Relaxed point defects in MnGa (R-3m)

Each is one defect in a periodic cell, named by the atoms that it adds and removes. Nearby atoms may have rearranged, and its site needn't be the most stable one. Unless it was free, the lattice is the bulk crystal's, which may come from another functional.

One Mn vacancy (Ga52Mn51, net moment 2.8 μB), relaxed in r2SCAN:
103
Lattice="-6.3418 10.9843 0 12.6835 0 0 0 29.2914 -10.8763" pbc="T T T"
Ga 7.922 29.287 -10.873
Ga -1.578 40.256 -10.871
Ga 2.372 33.426 -10.842
Ga 10.522 30.625 -10.251
Mn 6.307 31.307 -10.22
Mn 4.905 33.758 -10.216
Mn 7.74 33.764 -10.214
Ga 6.277 37.727 -10.237
Mn -0.007 33.934 -10.009
Mn -2.293 37.937 -10.032
Mn 2.316 37.954 -10.027
Ga 0.002 36.609 -9.522
Mn 4.002 24.293 -8.995
Mn 8.651 24.303 -8.97
Mn 6.343 28.295 -8.985
Mn -1.459 28.526 -8.866
Ga 4.018 31.617 -8.87
Ga -0.012 24.513 -8.778
Ga 1.36 28.691 -8.827
Mn -0.002 30.978 -8.846
Ga -4.177 31.653 -8.791
Ga 2.35 26.096 -8.186
Ga 10.321 26.099 -8.184
Ga 3.981 28.898 -8.173
Ga 8.7 28.854 -8.161
Ga 1.636 32.93 -8.164
Mn 6.293 32.934 -8.246
Ga -1.629 32.955 -8.165
Ga 2.178 23.214 -7.527
Ga 10.473 23.226 -7.51
Mn 6.331 23.993 -7.496
Mn 7.75 26.446 -7.491
Mn 4.908 26.453 -7.501
Ga 6.325 30.419 -7.513
Mn 3.994 19.662 -7.298
Mn -0.009 26.658 -7.339
Mn 8.651 19.643 -7.245
Ga 6.239 18.356 -6.727
Mn 4.006 16.969 -6.282
Mn 6.33 20.986 -6.267
Mn 2.278 27.965 -6.306
Ga -0.014 17.189 -6.064
Mn -1.443 21.138 -6.145
Mn 1.388 21.153 -6.141
Mn -0.011 23.579 -6.143
Ga -4.15 24.347 -6.063
Ga 4.122 24.357 -6.073
Ga 2.329 18.75 -5.457
Ga -1.603 25.613 -5.473
Ga 1.572 25.639 -5.463
Mn 6.327 25.627 -5.523
Ga 10.291 18.737 -5.423
Ga -3.984 21.522 -5.405
Ga 3.949 21.539 -5.443
Ga 2.178 15.905 -4.796
Ga 10.464 15.917 -4.807
Mn 6.31 16.671 -4.79
Mn 7.721 19.1 -4.764
Ga 6.326 23.093 -4.792
Mn 4.864 19.133 -4.732
Mn -0.021 19.289 -4.57
Mn -2.319 23.304 -4.579
Mn 2.295 23.31 -4.606
Ga -0.019 21.956 -4.09
Mn 8.655 9.636 -3.573
Mn 6.335 13.66 -3.57
Mn 4.026 9.646 -3.533
Mn -1.43 13.832 -3.431
Mn 1.389 13.826 -3.418
Mn -0.023 16.265 -3.422
Ga -0.033 9.861 -3.326
Ga -4.187 16.973 -3.339
Ga 4.121 17.008 -3.342
Mn 6.312 18.284 -2.79
Ga 4.736 7.321 -2.703
Ga -2.404 11.439 -2.692
Ga 2.373 11.432 -2.706
Ga -3.99 14.16 -2.675
Ga 3.945 14.208 -2.742
Ga 1.592 18.282 -2.742
Ga 2.193 8.554 -2.087
Mn 7.732 11.773 -2.106
Ga 10.436 8.543 -2.045
Mn 6.385 9.351 -2.016
Mn 4.956 11.84 -2.031
Ga 6.283 15.725 -2.035
Mn 0.001 11.971 -1.874
Mn -2.328 15.977 -1.877
Mn 2.295 15.971 -1.862
Ga -0.014 14.641 -1.371
Mn 4.011 2.317 -0.812
Mn 8.643 2.324 -0.834
Mn 6.333 6.329 -0.83
Mn -1.409 6.488 -0.68
Mn 1.387 6.489 -0.7
Mn -0.002 8.938 -0.708
Ga 0.285 2.492 -0.56
Ga 4.115 9.748 -0.637
Ga -4.025 9.935 -0.589
Mn 6.382 10.983 -0.054
Ga 10.319 4.096 -0.018
Ga 3.932 6.851 -0.016
Ga 8.705 6.907 -0.023

One Ga vacancy (Ga51Mn52, net moment 1.1 μB), relaxed in r2SCAN:
103
Lattice="-6.3418 10.9843 0 12.6835 0 0 0 29.2914 -10.8763" pbc="T T T"
Ga 7.92 29.281 -10.848
Ga -2.373 33.422 -10.848
Ga 2.163 30.61 -10.241
Mn 6.37 31.309 -10.219
Mn 7.78 33.75 -10.219
Mn 4.94 33.762 -10.211
Ga 6.281 37.743 -10.241
Mn 8.658 26.97 -10.01
Mn -0.002 33.938 -10.01
Mn -2.317 37.952 -10.027
Ga 6.343 25.63 -9.517
Mn 4.025 24.308 -8.976
Mn 8.67 24.286 -8.985
Mn 6.328 28.297 -8.976
Mn -1.474 28.514 -8.876
Mn 1.38 28.495 -8.883
Mn -0.064 30.956 -8.876
Ga -4.008 31.606 -8.887
Ga 0.041 24.505 -8.784
Ga 4.166 31.649 -8.784
Ga 2.358 26.1 -8.178
Ga 10.327 26.074 -8.17
Ga 3.943 28.845 -8.178
Ga -3.984 28.895 -8.161
Ga -1.649 32.939 -8.161
Ga 1.608 32.941 -8.17
Mn 6.385 32.928 -8.249
Ga 2.211 23.213 -7.515
Ga 10.507 23.225 -7.531
Mn 6.343 23.989 -7.493
Mn 4.923 26.449 -7.492
Mn 7.763 26.45 -7.493
Ga 6.37 30.416 -7.515
Mn -0.003 26.628 -7.317
Mn 2.305 30.625 -7.317
Mn 4.016 19.65 -7.233
Ga -0.007 29.295 -6.813
Mn 4.028 16.966 -6.272
Mn 8.657 16.971 -6.283
Mn 6.346 20.982 -6.272
Ga 0.002 17.192 -6.066
Mn 1.438 21.139 -6.147
Mn -1.39 21.153 -6.145
Mn 0.011 23.58 -6.145
Ga -4.13 24.353 -6.071
Ga 4.138 24.355 -6.066
Ga 10.325 18.758 -5.46
Ga 1.601 25.617 -5.46
Mn 6.346 25.627 -5.519
Ga 2.372 18.743 -5.404
Ga 3.979 21.527 -5.404
Ga 8.725 21.515 -5.444
Ga -1.587 25.623 -5.444
Ga 2.2 15.917 -4.793
Ga 10.493 15.91 -4.799
Mn 6.359 16.671 -4.784
Mn 4.954 19.108 -4.761
Mn 7.767 19.111 -4.784
Ga 6.341 23.089 -4.793
Mn 0.001 19.292 -4.576
Mn -2.303 23.298 -4.61
Mn 2.319 23.306 -4.576
Ga 0.016 21.959 -4.096
Mn 4.026 9.642 -3.566
Mn 6.346 13.66 -3.566
Mn 8.657 9.648 -3.534
Mn -1.401 13.828 -3.418
Mn 1.42 13.826 -3.43
Mn 0.008 16.268 -3.418
Ga -4.125 17.027 -3.351
Ga 0.057 9.859 -3.329
Ga 4.174 16.989 -3.329
Mn 6.367 18.293 -2.786
Ga 7.941 7.322 -2.707
Ga -2.371 11.43 -2.707
Ga 2.405 11.437 -2.685
Ga 3.981 14.167 -2.685
Ga 8.729 14.211 -2.735
Ga -1.6 18.288 -2.735
Ga 10.499 8.584 -2.078
Mn 4.951 11.787 -2.117
Ga 2.253 8.548 -2.043
Mn 6.303 9.351 -2.037
Mn 7.737 11.835 -2.037
Ga 6.407 15.743 -2.043
Mn 0.001 11.968 -1.872
Mn -2.305 15.977 -1.861
Mn 2.319 15.984 -1.872
Ga 0.006 14.642 -1.37
Mn 4.031 2.322 -0.83
Mn 8.665 2.32 -0.819
Mn 6.347 6.332 -0.83
Mn -1.395 6.498 -0.697
Mn 1.415 6.506 -0.673
Mn 0.017 8.943 -0.697
Ga -0.268 2.515 -0.587
Ga -4.138 9.712 -0.629
Ga 4.03 9.959 -0.587
Mn 6.315 11 -0.096
Ga 2.358 4.1 -0.014
Ga -3.957 6.867 0
Ga 3.97 6.892 -0.014
Ga -1.584 10.977 0
